Relaxed point defects in AlSiSnLiN4 (I-4)

Each is one defect in a periodic cell, named by the atoms that it adds and removes. Nearby atoms may have rearranged, and its site needn't be the most stable one. Unless it was free, the lattice is the bulk crystal's, which may come from another functional.

Si in place of one N atom (Al10Li10N39Si11Sn10, charge +4, atomic moments summing to 0.6 μB), loosely relaxed in r2SCAN:
80
Lattice="-4.6123 0 8.3948 -9.2245 4.6123 0 -6.9184 -6.9184 -4.1974" pbc="T T T"
N -7.824 -5.718 -3.068
N -10.56 -3.546 -3.071
Si -11.549 -4.661 -2.113
Si -6.896 -4.653 -2.06
Li -9.192 -2.307 -2.092
Si -11.501 -0.008 -2.051
Li -13.844 -2.37 -2.048
N -10.476 -5.665 -1.17
N -5.731 -0.883 -1.18
N -12.579 -3.717 -1.068
N -15.027 -0.972 -1.075
N -10.397 -0.937 -1.084
N -7.979 0.913 -1.096
N -7.969 -3.713 -1.034
N -12.607 0.903 -1.048
Al -9.347 -4.693 -0.175
Sn -6.834 -2.176 -0.17
Sn -11.455 -2.332 -0.052
Sn -16.086 -2.361 -0.014
Al -13.811 -0.067 0.011
Al -9.19 -0.006 0.018
Al -4.576 -0.009 0.017
Sn -11.498 2.257 0.042
Sn -6.924 2.285 -0.001
Al -9.209 4.576 0.027
Li -8.024 -3.672 0.997
N -10.079 -3.439 1.07
N -3.788 -1.373 1.06
N -8.238 -1.284 1.084
N -12.817 -1.235 1.105
N -10.117 1.188 1.142
N -5.547 1.204 1.074
N -8.256 3.378 1.117
N -14.726 -3.379 1.175
N -17.328 -1.07 1.224
N -5.76 -3.6 1.263
Si -13.598 -2.421 2.033
Li -11.474 -4.67 2.115
Si -9.24 -2.279 2.103
Li -2.309 -0.09 2.068
Li -11.478 -0.007 2.15
Li -6.897 -0.014 2.121
Si -9.181 2.288 2.117
Si -4.639 -2.373 2.179
Si -18.407 -2.278 2.16
Si -16.09 -0.103 2.371
N -8.043 -3.394 3.037
N -10.28 -5.987 3.14
N -17.322 -3.23 3.119
N -5.71 -1.413 3.132
N -12.755 1.337 3.144
N -8.104 1.375 3.14
N -10.285 3.239 3.103
N -12.691 -3.262 3.18
N -10.227 -1.431 3.176
Sn -13.811 -4.663 4.228
Sn -13.803 -0.119 4.194
Sn -9.173 0.014 4.246
Sn -4.631 -0.046 4.227
Al -11.505 2.308 4.198
Al -6.874 2.264 4.232
Sn -9.256 -4.665 4.313
Al -11.467 -2.323 4.274
Al -6.873 -2.322 4.262
Al -16.263 -2.406 4.369
N -12.408 -1.124 5.346
N -7.822 -1.117 5.312
N -15.187 1.025 5.291
N -10.57 1.107 5.284
N -5.956 1.061 5.339
N -12.348 3.624 5.263
N -10.561 -3.531 5.38
N -17.068 -1.104 5.368
Li -9.138 -2.309 6.312
Si -11.504 0.042 6.267
Si -6.885 -0.041 6.334
Li -13.801 2.27 6.299
Li -9.195 2.283 6.34
N -5.81 -0.978 7.333
N -7.964 0.903 7.33

Si in place of one Li atom (Al10Li9N40Si11Sn10, charge +2, atomic moments summing to 0.7 μB), relaxed in r2SCAN:
80
Lattice="-4.6123 0 8.3948 -9.2245 4.6123 0 -6.9184 -6.9184 -4.1974" pbc="T T T"
N -7.857 -5.695 -3.112
N -10.597 -3.511 -3.087
Si -11.523 -4.608 -2.077
Si -6.943 -4.615 -2.105
Li -13.828 -2.344 -2.077
Li -9.24 -2.306 -2.093
Si -11.542 -0.002 -2.037
N -10.422 -5.553 -1.085
N -12.604 -3.693 -1.06
N -8.022 -3.687 -1.107
N -15.061 -0.925 -1.12
N -10.446 -0.934 -1.06
N -5.812 -0.921 -1.111
N -12.649 0.932 -1.059
N -7.995 0.931 -1.084
Sn -16.124 -2.347 -0.078
Sn -6.942 -2.272 -0.073
Al -9.237 -4.583 -0.02
Sn -11.533 -2.308 0.027
Al -13.844 -0.038 -0.019
Al -9.22 -0.001 0.019
Al -4.626 -0.013 0.022
Sn -11.529 2.282 0.029
Sn -6.909 2.296 0.027
Al -9.235 4.597 0.014
N -14.787 -3.381 1.103
N -10.148 -3.418 1.119
N -3.786 -1.332 1.079
N -12.923 -1.199 1.117
N -8.274 -1.236 1.11
N -10.155 1.196 1.124
N -5.528 1.218 1.124
N -8.29 3.386 1.108
N -5.734 -3.568 1.242
N -17.333 -1.048 1.235
Li -11.552 -4.603 2.135
Si -13.877 -2.276 2.069
Si -9.193 -2.339 2.071
Si -16.146 -0.002 2.128
Li -11.518 -0.014 2.13
Li -6.91 -0.002 2.123
Li -2.334 -0.018 2.079
Si -9.216 2.289 2.098
Si -18.418 -2.278 2.168
Si -4.643 -2.338 2.179
N -7.967 -3.422 3.016
N -15.102 -1.197 3.012
N -10.309 -5.981 3.12
N -17.348 -3.223 3.131
N -12.758 1.367 3.143
N -8.135 1.38 3.118
N -10.335 3.232 3.065
N -12.857 -3.139 3.153
N -10.211 -1.473 3.153
N -5.705 -1.392 3.153
Sn -13.86 -4.618 4.203
Al -11.536 -2.302 4.208
Sn -9.21 0.003 4.21
Sn -4.616 0.025 4.222
Al -11.512 2.322 4.203
Al -6.915 2.296 4.221
Sn -9.267 -4.652 4.299
Al -16.183 -2.317 4.265
Al -6.884 -2.299 4.274
Sn -13.815 0.036 4.309
N -10.619 -3.508 5.313
N -12.448 -1.094 5.322
N -7.857 -1.102 5.306
N -10.597 1.091 5.289
N -5.996 1.084 5.333
N -12.359 3.634 5.262
N -17.072 -1.091 5.351
N -15.224 1.099 5.373
Li -9.222 -2.293 6.311
Si -11.516 0.019 6.304
Si -6.926 -0.016 6.324
Li -13.818 2.336 6.349
Li -9.229 2.3 6.314
N -5.843 -0.945 7.325
N -8.015 0.909 7.323

Sn in place of one N atom (Al10Li10N39Si10Sn11, charge +1), loosely relaxed in r2SCAN:
80
Lattice="-4.6123 0 8.3948 -9.2245 4.6123 0 -6.9184 -6.9184 -4.1974" pbc="T T T"
Al -16.133 -2.289 -4.168
N -7.855 -5.677 -3.088
N -10.597 -3.52 -3.111
N -12.543 -1.064 -2.927
Si -11.533 -4.674 -2.153
Si -6.912 -4.611 -2.087
Li -9.167 -2.29 -2.133
Li -13.892 -2.331 -2.015
Si -11.523 0.047 -2.038
N -10.464 -5.617 -1.172
N -12.587 -3.734 -1.164
N -10.372 -0.922 -1.159
N -7.99 -3.693 -1.059
N -5.77 -0.976 -1.053
N -15.07 -0.937 -1.083
N -7.973 0.893 -1.096
N -12.626 0.957 -1.049
Sn -11.398 -2.379 -0.158
Al -9.283 -4.683 -0.117
Sn -16.108 -2.348 0
Sn -6.891 -2.304 0.003
Al -13.782 -0.077 -0.031
Al -9.204 -0.011 -0.009
Al -4.57 -0.025 0.016
Sn -11.509 2.313 0.003
Sn -6.951 2.267 0.01
N -12.731 -1.314 0.917
N -14.697 -3.513 0.992
N -17.617 -1.301 0.985
N -10.083 -3.431 1.072
N -3.709 -1.289 1.1
N -8.285 -1.239 1.097
N -10.136 1.212 1.071
N -5.548 1.185 1.056
N -8.288 3.387 1.108
N -5.547 -3.553 1.226
Li -7.781 -4.17 1.645
Si -13.666 -2.408 1.861
Li -11.492 -4.633 2.084
Si -18.478 -2.32 2.113
Si -9.271 -2.26 2.115
Li -2.284 -0.05 2.09
Li -11.535 -0.01 2.077
Li -6.902 -0.049 2.087
Si -9.211 2.278 2.093
Si -4.566 -2.348 2.175
Sn -15.271 -0.782 2.659
N -8.119 1.311 3.045
N -10.289 -5.973 3.131
N -17.404 -3.26 3.133
N -12.747 -3.216 3.09
N -5.695 -1.425 3.117
N -10.353 -1.333 3.089
N -10.272 3.214 3.108
N -8.218 -3.148 3.189
N -12.649 1.434 3.163
Al -6.871 2.209 4.112
Sn -13.824 -4.6 4.176
Al -11.525 -2.289 4.201
Sn -4.592 -0.056 4.199
Sn -9.212 -0.002 4.199
Al -11.458 2.323 4.249
Sn -9.223 -4.603 4.253
Al -6.92 -2.291 4.258
Al -16.4 -2.373 4.409
Sn -13.68 0.164 4.451
N -10.612 -3.516 5.31
N -7.851 -1.06 5.32
N -10.541 1.084 5.346
N -5.946 1.059 5.277
N -12.471 3.488 5.338
N -12.369 -1.108 5.382
N -15.217 1.205 5.455
Li -9.201 -2.309 6.305
Si -11.447 -0.017 6.346
Si -6.897 0.01 6.308
Li -9.176 2.3 6.321
Li -13.837 2.362 6.389
N -5.825 -0.894 7.338
N -7.981 0.933 7.318

Sn in place of one N atom (Al10Li10N39Si10Sn11, charge +3), loosely relaxed in r2SCAN:
80
Lattice="-4.6123 0 8.3948 -9.2245 4.6123 0 -6.9184 -6.9184 -4.1974" pbc="T T T"
Al -16.133 -2.307 -4.168
N -7.851 -5.694 -3.086
N -10.524 -3.58 -3.021
Si -11.486 -4.717 -2.081
Si -6.924 -4.62 -2.088
Li -9.178 -2.312 -2.088
Li -13.884 -2.344 -2.046
Si -11.517 0.054 -2.031
N -12.561 -3.725 -1.151
N -10.423 -5.661 -1.088
N -15.051 -0.955 -1.121
N -10.408 -0.934 -1.123
N -5.759 -0.931 -1.121
N -12.646 0.943 -1.076
N -7.967 0.908 -1.089
N -7.973 -3.719 -1.012
Al -9.27 -4.687 -0.061
Sn -16.101 -2.386 -0.082
Sn -11.424 -2.366 -0.076
Sn -6.879 -2.236 -0.09
Al -13.803 -0.06 -0.06
Al -9.207 -0.013 0.001
Al -4.566 -0.023 0.006
Sn -6.919 2.24 0.049
Sn -11.516 2.304 -0.017
N -14.746 -3.564 0.945
N -12.833 -1.303 0.983
N -10.086 -3.44 1.109
N -8.269 -1.261 1.09
N -3.722 -1.304 1.081
N -10.159 1.199 1.064
N -5.512 1.168 1.101
N -8.276 3.375 1.104
N -5.577 -3.52 1.168
N -17.399 -1.222 1.182
Li -7.766 -3.907 1.428
Si -13.757 -2.489 1.827
Li -11.507 -4.65 2.095
Si -9.254 -2.266 2.128
Li -6.891 -0.072 2.101
Li -2.305 -0.067 2.066
Li -11.54 -0.013 2.089
Si -9.219 2.261 2.067
Si -18.412 -2.318 2.18
Si -4.587 -2.343 2.158
Sn -15.382 -0.659 2.472
N -8.126 1.298 3.017
N -10.275 -5.987 3.142
N -12.842 -3.17 3.107
N -10.328 -1.362 3.108
N -5.687 -1.432 3.139
N -10.305 3.209 3.061
N -17.321 -3.245 3.189
N -8.156 -3.221 3.165
N -12.703 1.388 3.158
Al -6.871 2.18 4.08
Sn -13.82 -4.636 4.187
Al -11.566 -2.269 4.19
Sn -9.21 0.007 4.197
Al -11.47 2.312 4.217
Sn -9.268 -4.584 4.254
Al -6.919 -2.28 4.272
Sn -4.594 -0.08 4.25
Sn -13.771 0.207 4.486
Al -16.36 -2.51 4.564
N -10.649 -3.498 5.308
N -7.859 -1.059 5.315
N -17.055 -1.021 5.326
N -10.556 1.096 5.31
N -5.952 1.062 5.281
N -12.372 3.54 5.333
N -12.435 -1.082 5.355
N -15.215 1.242 5.505
Li -9.2 -2.293 6.279
Si -11.468 0.017 6.307
Si -6.907 0.01 6.307
Li -9.186 2.279 6.305
Li -13.797 2.385 6.426
N -5.83 -0.894 7.333
N -7.992 0.937 7.31

Sn in place of one N atom (Al10Li10N39Si10Sn11, charge +5), loosely relaxed in r2SCAN:
80
Lattice="-4.6123 0 8.3948 -9.2245 4.6123 0 -6.9184 -6.9184 -4.1974" pbc="T T T"
N -7.835 -5.702 -3.071
N -10.548 -3.58 -3.014
Si -11.539 -4.706 -2.081
Si -6.915 -4.63 -2.064
Li -13.88 -2.36 -2.056
Li -9.185 -2.337 -2.081
Si -11.523 0.002 -2.054
N -10.467 -5.676 -1.124
N -12.589 -3.711 -1.105
N -15.027 -0.955 -1.1
N -10.406 -0.939 -1.121
N -5.72 -0.909 -1.141
N -12.61 0.924 -1.083
N -7.985 0.893 -1.127
N -7.967 -3.722 -0.996
Al -9.325 -4.703 -0.128
Sn -16.104 -2.365 -0.092
Sn -11.436 -2.352 -0.076
Sn -6.846 -2.193 -0.132
Al -13.801 -0.035 -0.038
Al -9.203 -0.021 0.007
Al -4.559 -0.008 0.023
Sn -6.944 2.242 0.024
Sn -11.504 2.285 0.014
Al -9.222 4.592 0.028
Li -7.891 -3.823 1.139
N -14.761 -3.43 1.084
N -10.089 -3.448 1.086
N -12.846 -1.251 1.064
N -8.25 -1.274 1.086
N -3.715 -1.309 1.08
N -10.137 1.183 1.095
N -5.547 1.18 1.09
N -8.276 3.371 1.102
N -5.616 -3.49 1.161
N -17.382 -1.199 1.181
Si -13.591 -2.521 1.883
Li -11.482 -4.686 2.098
Si -9.235 -2.29 2.098
Si -4.601 -2.326 2.141
Li -2.312 -0.076 2.064
Li -11.494 -0.019 2.11
Li -6.895 -0.037 2.114
Si -9.204 2.269 2.082
Si -18.425 -2.326 2.165
Sn -15.772 -0.351 2.561
N -10.287 -5.998 3.132
N -8.08 -3.345 3.108
N -10.258 -1.422 3.141
N -5.692 -1.425 3.13
N -8.121 1.348 3.084
N -12.709 1.371 3.127
N -10.296 3.226 3.064
N -17.34 -3.264 3.155
N -12.799 -3.189 3.187
Sn -13.831 -4.664 4.231
Al -11.5 -2.301 4.231
Al -6.916 -2.268 4.244
Sn -4.627 -0.062 4.248
Sn -9.189 0.009 4.208
Al -6.888 2.228 4.162
Al -11.464 2.334 4.201
Sn -9.309 -4.628 4.287
Al -16.362 -2.537 4.509
Sn -13.624 0.209 4.507
N -17.058 -1.059 5.298
N -7.845 -1.082 5.309
N -15.224 1.105 5.332
N -10.569 1.095 5.281
N -5.966 1.076 5.316
N -12.386 3.554 5.302
N -10.612 -3.504 5.358
N -12.401 -1.126 5.37
Li -9.159 -2.296 6.294
Si -11.438 0.022 6.31
Si -6.906 -0.008 6.321
Li -9.2 2.282 6.328
Li -13.793 2.394 6.394
N -5.826 -0.938 7.323
N -7.985 0.93 7.317

Sn in place of one N atom (Al10Li10N39Si10Sn11, charge -1), loosely relaxed in r2SCAN:
80
Lattice="-4.6123 0 8.3948 -9.2245 4.6123 0 -6.9184 -6.9184 -4.1974" pbc="T T T"
Al -16.142 -2.291 -4.157
N -7.853 -5.681 -3.081
N -10.583 -3.612 -3.014
N -12.576 -1.104 -2.871
Li -9.199 -2.274 -2.162
Si -11.532 -4.729 -2.1
Si -6.908 -4.611 -2.083
Li -13.922 -2.325 -1.984
Si -11.531 0.032 -2.042
N -12.601 -3.757 -1.159
N -10.466 -5.636 -1.107
N -8.003 -3.679 -1.082
N -15.081 -0.924 -1.065
N -10.39 -0.929 -1.143
N -5.761 -0.888 -1.128
N -7.999 0.887 -1.1
N -12.609 0.948 -1.033
Al -9.272 -4.655 -0.065
Sn -11.454 -2.364 -0.147
Sn -6.901 -2.23 -0.096
Al -13.837 -0.021 0.026
Al -9.229 -0.007 -0.005
Al -4.566 0.01 -0.011
Sn -6.983 2.237 0.043
Sn -11.524 2.329 0.013
Sn -16.088 -2.286 0.105
N -8.46 -5.911 1.015
N -14.673 -3.55 0.982
N -5.516 -3.27 0.995
N -12.781 -1.313 0.955
N -10.129 -3.406 1.055
N -8.293 -1.229 1.072
N -3.642 -1.168 1.106
N -10.144 1.233 1.084
N -5.561 1.158 1.08
N -8.303 3.388 1.125
Li -7.356 -4.152 1.67
Si -13.653 -2.475 1.926
Li -11.466 -4.658 2.077
Si -18.491 -2.345 2.139
Si -9.263 -2.279 2.082
Si -4.59 -2.27 2.08
Li -6.916 -0.068 2.089
Li -11.553 -0.008 2.068
Li -2.258 -0.01 2.128
Si -9.225 2.301 2.12
Sn -15.333 -1.088 2.81
N -8.129 1.302 3.041
N -10.302 -5.989 3.148
N -12.634 -3.317 3.072
N -8.218 -3.155 3.148
N -5.702 -1.4 3.106
N -10.341 -1.339 3.071
N -12.673 1.487 3.084
N -10.244 3.258 3.147
N -17.453 -3.312 3.181
Al -6.875 2.188 4.109
Sn -13.816 -4.584 4.188
Sn -9.179 -4.631 4.233
Al -11.5 -2.306 4.194
Al -6.919 -2.31 4.222
Sn -4.585 -0.083 4.223
Sn -9.224 -0.009 4.194
Al -11.478 2.347 4.206
Sn -13.72 0.167 4.324
Al -16.363 -2.459 4.487
N -10.581 -3.527 5.312
N -12.372 -1.079 5.326
N -7.846 -1.067 5.306
N -5.944 1.043 5.272
N -10.562 1.116 5.292
N -15.232 1.183 5.425
N -12.486 3.452 5.359
Li -9.193 -2.316 6.313
Si -11.472 0.024 6.292
Si -6.899 0.011 6.301
Li -9.187 2.318 6.315
Li -13.854 2.319 6.377
N -5.827 -0.896 7.331
N -7.975 0.96 7.297

Sn in place of one N atom (Al10Li10N39Si10Sn11, charge -3), loosely relaxed in r2SCAN:
80
Lattice="-4.6123 0 8.3948 -9.2245 4.6123 0 -6.9184 -6.9184 -4.1974" pbc="T T T"
Al -16.136 -2.305 -4.157
N -7.806 -5.713 -3.105
N -12.589 -1.006 -2.864
N -10.821 -3.226 -2.351
Si -6.905 -4.645 -2.113
Li -9.155 -2.236 -2.127
Si -11.627 -4.682 -1.97
Si -11.508 0.113 -2.04
Li -13.93 -2.362 -1.945
N -10.49 -5.646 -1.08
N -7.966 -3.703 -1.086
N -15.071 -0.932 -1.059
N -5.768 -0.909 -1.079
N -10.361 -0.763 -1.121
N -7.966 0.904 -1.079
N -12.819 -3.904 -1.012
N -12.611 1.008 -1.037
Sn -11.423 -2.411 -0.393
Al -9.266 -4.649 -0.09
Sn -6.89 -2.273 -0.061
Al -13.797 -0.041 -0.006
Al -9.206 0.032 0.027
Al -4.528 0.008 -0.003
Sn -11.502 2.324 0.057
Sn -6.951 2.259 0.065
Sn -16.048 -2.281 0.154
N -12.733 -1.354 0.827
N -8.454 -5.905 1.019
N -10.119 -3.375 0.961
N -5.48 -3.318 1.017
N -14.708 -3.582 1.082
N -8.272 -1.22 1.077
N -3.628 -1.176 1.136
N -10.137 1.233 1.141
N -5.499 1.206 1.066
N -8.299 3.366 1.14
Li -7.323 -4.277 1.708
Si -13.508 -2.523 1.867
Li -11.437 -4.692 1.998
Si -9.283 -2.295 2.027
Li -11.541 -0.07 2.029
Si -4.564 -2.292 2.086
Li -6.899 -0.048 2.098
Li -2.246 0.038 2.114
Si -18.456 -2.34 2.163
Si -9.211 2.296 2.165
N -12.47 -3.368 2.94
Sn -15.219 -1.192 2.855
N -10.294 -5.999 3.141
N -8.224 -3.196 3.079
N -10.334 -1.364 3.061
N -5.687 -1.414 3.08
N -8.171 1.246 3.087
N -12.64 1.489 3.102
N -17.415 -3.264 3.245
N -10.218 3.27 3.186
Al -6.924 -2.344 4.149
Sn -9.206 -4.616 4.226
Sn -13.911 -4.497 4.18
Al -11.512 -2.345 4.153
Sn -9.247 -0.065 4.225
Sn -4.568 -0.117 4.232
Al -6.977 2.085 4.244
Al -11.442 2.343 4.229
Sn -13.71 0.166 4.325
Al -16.317 -2.431 4.642
N -10.579 -3.515 5.318
N -7.842 -1.16 5.256
N -12.342 -1.078 5.319
N -5.95 0.935 5.3
N -10.551 1.104 5.326
N -15.21 1.227 5.379
N -12.447 3.441 5.385
Li -9.196 -2.315 6.323
Si -6.903 -0.101 6.304
Si -11.458 0.007 6.324
Li -13.828 2.304 6.386
Li -9.142 2.299 6.42
N -7.974 0.81 7.233
N -5.79 -0.967 7.335

Sn in place of one N atom (Al10Li10N39Si10Sn11, charge +4, atomic moments summing to 0.7 μB), loosely relaxed in r2SCAN:
80
Lattice="-4.6123 0 8.3948 -9.2245 4.6123 0 -6.9184 -6.9184 -4.1974" pbc="T T T"
N -7.842 -5.698 -3.08
N -10.538 -3.583 -3.017
Si -11.518 -4.709 -2.08
Si -6.918 -4.624 -2.079
Li -13.879 -2.35 -2.055
Li -9.184 -2.324 -2.083
Si -11.51 0.028 -2.04
N -10.453 -5.672 -1.111
N -12.577 -3.715 -1.121
N -15.037 -0.955 -1.114
N -10.412 -0.943 -1.107
N -5.739 -0.921 -1.134
N -12.626 0.931 -1.082
N -7.975 0.897 -1.101
N -7.968 -3.722 -1.003
Al -9.306 -4.699 -0.106
Sn -16.109 -2.374 -0.095
Sn -11.443 -2.358 -0.057
Sn -6.86 -2.215 -0.111
Al -13.802 -0.043 -0.052
Al -9.204 -0.02 0.009
Al -4.564 -0.013 0.013
Sn -6.934 2.242 0.037
Sn -11.508 2.291 0
Al -9.218 4.6 0.028
N -14.762 -3.489 1.018
N -12.858 -1.267 1.038
N -10.083 -3.447 1.098
N -8.253 -1.269 1.092
N -3.717 -1.303 1.076
N -10.147 1.189 1.083
N -5.533 1.176 1.096
N -8.277 3.373 1.104
N -5.588 -3.498 1.159
N -17.407 -1.216 1.163
Li -7.857 -3.87 1.261
Si -13.706 -2.481 1.882
Li -11.496 -4.669 2.098
Si -9.233 -2.284 2.113
Si -4.587 -2.329 2.15
Li -6.891 -0.053 2.113
Li -2.312 -0.074 2.063
Li -11.511 -0.015 2.108
Si -9.212 2.264 2.076
Si -18.423 -2.324 2.168
Sn -15.578 -0.482 2.508
N -10.282 -5.994 3.136
N -8.087 -3.314 3.121
N -10.279 -1.405 3.13
N -5.687 -1.429 3.135
N -8.123 1.328 3.057
N -12.696 1.387 3.137
N -10.302 3.217 3.06
N -17.335 -3.257 3.167
N -12.837 -3.167 3.157
Al -6.883 2.213 4.132
Sn -13.828 -4.653 4.21
Al -11.533 -2.285 4.214
Sn -9.196 0.008 4.207
Al -11.467 2.323 4.21
Sn -9.28 -4.61 4.263
Al -6.907 -2.284 4.261
Sn -4.612 -0.072 4.252
Al -16.357 -2.532 4.525
Sn -13.697 0.206 4.48
N -10.625 -3.505 5.327
N -7.848 -1.077 5.308
N -17.033 -1.035 5.293
N -10.561 1.097 5.296
N -5.961 1.07 5.301
N -12.384 3.542 5.318
N -12.416 -1.099 5.36
N -15.204 1.186 5.443
Li -9.177 -2.296 6.285
Si -11.455 0.022 6.307
Si -6.906 -0.002 6.314
Li -9.199 2.283 6.318
Li -13.792 2.382 6.414
N -5.829 -0.919 7.328
N -7.99 0.933 7.311

Sn in place of one Li atom (Al10Li9N40Si10Sn11, charge +3), loosely relaxed in r2SCAN:
80
Lattice="-4.6123 0 8.3948 -9.2245 4.6123 0 -6.9184 -6.9184 -4.1974" pbc="T T T"
N -7.848 -5.693 -3.103
N -10.582 -3.534 -3.083
Si -11.533 -4.625 -2.1
Si -6.943 -4.614 -2.093
Li -13.827 -2.344 -2.105
Li -9.236 -2.315 -2.102
Si -11.525 0.002 -2.093
N -10.449 -5.571 -1.108
N -12.611 -3.687 -1.098
N -8.006 -3.686 -1.074
N -15.066 -0.928 -1.1
N -10.442 -0.935 -1.109
N -5.795 -0.909 -1.121
N -12.615 0.945 -1.118
N -7.993 0.932 -1.106
Al -9.277 -4.597 -0.058
Sn -16.106 -2.397 -0.119
Sn -6.953 -2.219 -0.11
Al -13.792 -0.024 -0.069
Sn -11.53 -2.309 -0.023
Al -9.227 0.007 -0.015
Al -4.601 0.01 0.004
Al -0.015 -0.011 -0.001
Sn -11.52 2.304 -0.009
Sn -6.918 2.295 0.014
N -14.774 -3.386 1.089
N -10.152 -3.4 1.09
N -5.582 -3.399 1.074
N -3.711 -1.262 1.073
N -17.477 -1.22 1.077
N -12.911 -1.211 1.083
N -8.286 -1.223 1.091
N -10.162 1.203 1.082
N -5.542 1.216 1.096
N -8.296 3.391 1.092
Li -11.545 -4.605 2.099
Si -18.465 -2.335 2.136
Si -13.809 -2.323 2.06
Si -9.25 -2.286 2.062
Si -4.593 -2.283 2.133
Sn -16.143 -0.003 2.096
Li -11.519 -0.008 2.093
Li -6.916 0.006 2.1
Li -2.327 -0.013 2.067
Si -9.224 2.282 2.068
N -10.338 3.22 3.047
N -10.31 -5.978 3.1
N -8.134 -3.278 3.12
N -17.356 -3.225 3.115
N -12.783 -3.201 3.123
N -10.274 -1.405 3.123
N -5.703 -1.392 3.113
N -14.924 -1.335 3.122
N -12.757 1.362 3.104
N -8.141 1.382 3.091
Sn -13.841 -4.622 4.196
Al -11.527 -2.303 4.201
Sn -9.215 0.017 4.193
Sn -4.627 0.011 4.207
Al -11.522 2.311 4.186
Al -6.912 2.293 4.189
Sn -9.308 -4.653 4.305
Al -16.164 -2.357 4.265
Al -6.896 -2.258 4.265
Sn -13.754 0.038 4.312
N -10.619 -3.502 5.332
N -17.068 -1.078 5.288
N -12.433 -1.103 5.331
N -7.863 -1.073 5.3
N -15.212 1.084 5.29
N -10.595 1.1 5.275
N -5.991 1.09 5.3
N -12.431 3.56 5.269
Li -9.209 -2.277 6.293
Si -11.499 0.03 6.294
Si -6.923 0.008 6.304
Li -13.819 2.334 6.317
Li -9.222 2.302 6.301
N -5.837 -0.932 7.293
N -8.003 0.937 7.303

Sn in place of one Al atom (Al9Li10N40Si10Sn11, charge -1, atomic moments summing to 1.3 μB), loosely relaxed in r2SCAN:
80
Lattice="-4.6123 0 8.3948 -9.2245 4.6123 0 -6.9184 -6.9184 -4.1974" pbc="T T T"
N -10.63 -3.512 -3.093
N -7.999 -5.6 -2.983
Si -11.536 -4.614 -2.083
Si -6.93 -4.543 -2.068
Li -13.791 -2.278 -2.101
Li -9.229 -2.294 -2.089
Si -11.507 0.005 -2.095
N -10.457 -5.534 -1.074
N -12.617 -3.691 -1.079
N -8.013 -3.636 -1.062
N -15.054 -0.895 -1.115
N -10.427 -0.918 -1.086
N -5.834 -0.921 -1.092
N -12.612 0.916 -1.095
N -8.017 0.905 -1.098
Sn -16.098 -2.324 -0.072
Al -9.221 -4.606 0.002
Sn -11.528 -2.292 -0.016
Sn -6.919 -2.283 0.027
Al -13.839 0.007 -0.003
Al -9.214 -0.016 0.017
Al -4.608 -0.012 0.006
Sn -11.539 2.283 0.02
Sn -6.866 2.266 -0.043
N -17.448 -1.235 1.005
N -14.761 -3.399 1.085
N -10.146 -3.362 1.071
N -5.542 -3.39 1.102
N -12.912 -1.217 1.084
N -8.288 -1.212 1.139
N -3.684 -1.22 1.109
N -10.148 1.196 1.105
N -5.521 1.201 1.109
N -8.162 3.267 1.222
Li -11.559 -4.535 1.996
Si -18.389 -2.303 1.986
Si -13.841 -2.301 2.082
Si -9.229 -2.318 2.118
Si -4.616 -2.307 2.109
Li -16.157 -0.011 2.093
Li -11.536 -0.018 2.096
Li -6.914 -0.009 2.127
Li -2.353 0.001 2.142
Si -9.21 2.23 2.138
N -10.269 -5.827 2.746
N -8.174 -3.262 3.135
N -17.364 -3.194 3.081
N -12.757 -3.229 3.084
N -14.923 -1.38 3.084
N -10.339 -1.387 3.089
N -5.705 -1.392 3.116
N -8.138 1.324 3.147
N -12.745 1.365 3.082
N -10.302 3.206 3.073
Sn -9.281 -4.669 4.249
Sn -13.894 -4.57 4.172
Al -16.141 -2.29 4.188
Al -11.552 -2.296 4.19
Al -6.934 -2.329 4.2
Sn -20.609 -2.204 4.232
Sn -13.845 0 4.185
Sn -9.243 -0.045 4.218
Sn -4.615 -0.005 4.215
Al -11.523 2.278 4.171
Al -6.923 2.292 4.197
N -10.638 -3.457 5.32
N -17.007 -1.082 5.296
N -12.476 -1.085 5.286
N -7.859 -1.119 5.311
N -15.197 1.096 5.299
N -10.612 1.078 5.298
N -6.01 1.073 5.3
N -12.435 3.498 5.256
Li -9.231 -2.312 6.31
Si -11.542 -0.013 6.294
Si -6.94 -0.014 6.286
Li -13.818 2.28 6.277
Li -9.229 2.307 6.266
N -5.849 -0.981 7.257
N -8.011 0.915 7.297
